Relaxed surfaces of CoSb2 (P21212)

Miller indices refer to the conventional cell with roughly a = 5.6 Å, b = 6.4 Å, c = 6.8 Å. A slab's termination, or an adsorbate's site, needn't be the most stable one. Unless it was free, the lattice is the bulk crystal's, which may come from another functional.

A (102) slab (16 Co and 32 Sb atoms), relaxed in r2SCAN with the first 24 atoms held:
48
Lattice="6.3847 0 0 0 13.0541 0 0 0 24.164" pbc="T T F"
Sb 4.073 5.813 10.034
Sb 5.504 9.079 10.038
Sb 5.458 2.491 10.072
Sb 4.119 12.282 10.073
Co 3.192 1.51 10.546
Co 0 4.773 10.546
Co 3.192 8.145 10.724
Co 0 11.409 10.724
Sb 0.927 0.637 11.197
Sb 2.312 3.84 11.231
Sb 0.88 7.106 11.236
Sb 2.266 10.428 11.197
Sb 4.073 1.042 12.928
Sb 5.504 4.308 12.933
Sb 4.119 7.511 12.967
Sb 5.458 10.774 12.967
Co 0 0.002 13.44
Co 3.192 9.793 13.44
Co 3.192 3.374 13.618
Co 0 6.637 13.618
Sb 0.88 2.334 14.13
Sb 2.266 5.656 14.092
Sb 0.927 8.919 14.091
Sb 2.312 12.122 14.126
Sb 4.153 4.296 7.237
Sb 5.431 7.555 7.211
Sb 5.442 1.038 7.29
Sb 4.135 10.826 7.267
Co 3.242 6.518 7.9
Co 6.333 9.777 7.906
Co 3.256 0.009 7.966
Co 6.326 3.276 7.962
Sb 2.271 2.29 8.186
Sb 0.917 5.559 8.198
Sb 2.28 8.806 8.219
Sb 0.919 12.065 8.209
Sb 5.473 12.396 15.945
Sb 4.11 2.589 15.966
Sb 5.463 5.858 15.978
Sb 4.112 9.136 15.955
Co 3.134 4.872 16.202
Co 0.064 8.138 16.198
Co 0.049 1.63 16.264
Co 3.141 11.424 16.258
Sb 0.961 3.852 16.927
Sb 2.25 7.109 16.874
Sb 0.943 10.376 16.897
Sb 2.239 0.592 16.953

A (010) slab (8 Co and 16 Sb atoms), relaxed in r2SCAN:
24
Lattice="5.5807 0 0 0 6.7701 0 0 0 25.7106" pbc="T T F"
Sb 1.099 0.844 7.031
Sb 1.41 4.213 7.293
Co 2.731 6.159 8.21
Co 2.706 2.281 8.269
Sb 4.397 4.224 8.835
Sb 4.569 0.836 8.98
Sb 1.659 5.923 10.349
Sb 1.572 2.533 10.426
Co 5.567 0.741 11.287
Co 5.55 4.334 11.256
Sb 3.939 2.537 12.14
Sb 3.866 5.923 12.177
Sb 1.075 0.847 13.534
Sb 1.148 4.234 13.57
Co 2.777 6.03 14.424
Co 2.76 2.436 14.455
Sb 4.363 4.237 15.285
Sb 4.449 0.847 15.362
Sb 1.778 5.934 16.731
Sb 1.607 2.546 16.875
Co 5.496 4.489 17.442
Co 5.522 0.611 17.501
Sb 4.2 2.557 18.417
Sb 3.889 5.926 18.68

A (001) slab (8 Co and 16 Sb atoms), relaxed in r2SCAN:
24
Lattice="5.5807 0 0 0 6.3847 0 0 0 26.1227" pbc="T T F"
Sb 3.849 0.985 7.128
Sb 1.732 5.4 7.128
Co 2.79 3.192 7.248
Co 0 0 8.669
Sb 1.176 2.277 8.828
Sb 4.405 4.108 8.828
Sb 3.963 0.872 10.517
Sb 1.618 5.513 10.517
Co 2.79 3.192 10.657
Sb 1.076 2.26 12.217
Sb 4.504 4.125 12.217
Co 0 0 12.345
Co 2.79 3.192 13.778
Sb 3.867 0.933 13.906
Sb 1.714 5.452 13.906
Co 0 0 15.466
Sb 1.172 2.321 15.606
Sb 4.408 4.064 15.606
Sb 3.966 0.915 17.294
Sb 1.614 5.469 17.294
Co 2.79 3.192 17.454
Co 0 0 18.875
Sb 1.058 2.207 18.995
Sb 4.522 4.177 18.995

A (110) slab (12 Co and 24 Sb atoms), relaxed in r2SCAN:
36
Lattice="6.7701 0 0 0 8.4799 0 0 0 26.4723" pbc="T T F"
Sb 5.923 6.764 7.42
Sb 2.574 7.129 7.556
Sb 0.827 1.806 8.321
Sb 4.227 2.02 8.45
Co 0.667 7.887 9.049
Co 4.435 7.971 9.009
Co 2.32 3.566 9.148
Co 6.115 3.6 9.09
Sb 4.212 5.284 9.514
Sb 0.839 5.449 9.761
Sb 2.573 8.316 10.806
Sb 5.907 8.349 10.962
Sb 2.52 2.653 11.448
Sb 5.937 2.673 11.358
Sb 4.23 5.527 12.514
Sb 0.85 5.647 12.669
Co 0.759 3.105 13.236
Co 4.317 3.105 13.236
Co 2.69 7.345 13.236
Co 5.774 7.345 13.236
Sb 0.85 0.564 13.803
Sb 4.23 0.684 13.958
Sb 2.52 3.558 15.024
Sb 5.937 3.538 15.115
Sb 5.907 6.342 15.51
Sb 2.573 6.375 15.666
Sb 0.839 0.762 16.711
Sb 4.212 0.927 16.958
Co 2.32 2.645 17.324
Co 6.115 2.611 17.382
Co 0.667 6.803 17.423
Co 4.435 6.72 17.463
Sb 4.227 4.191 18.022
Sb 0.827 4.405 18.151
Sb 2.574 7.561 18.916
Sb 5.923 7.927 19.052
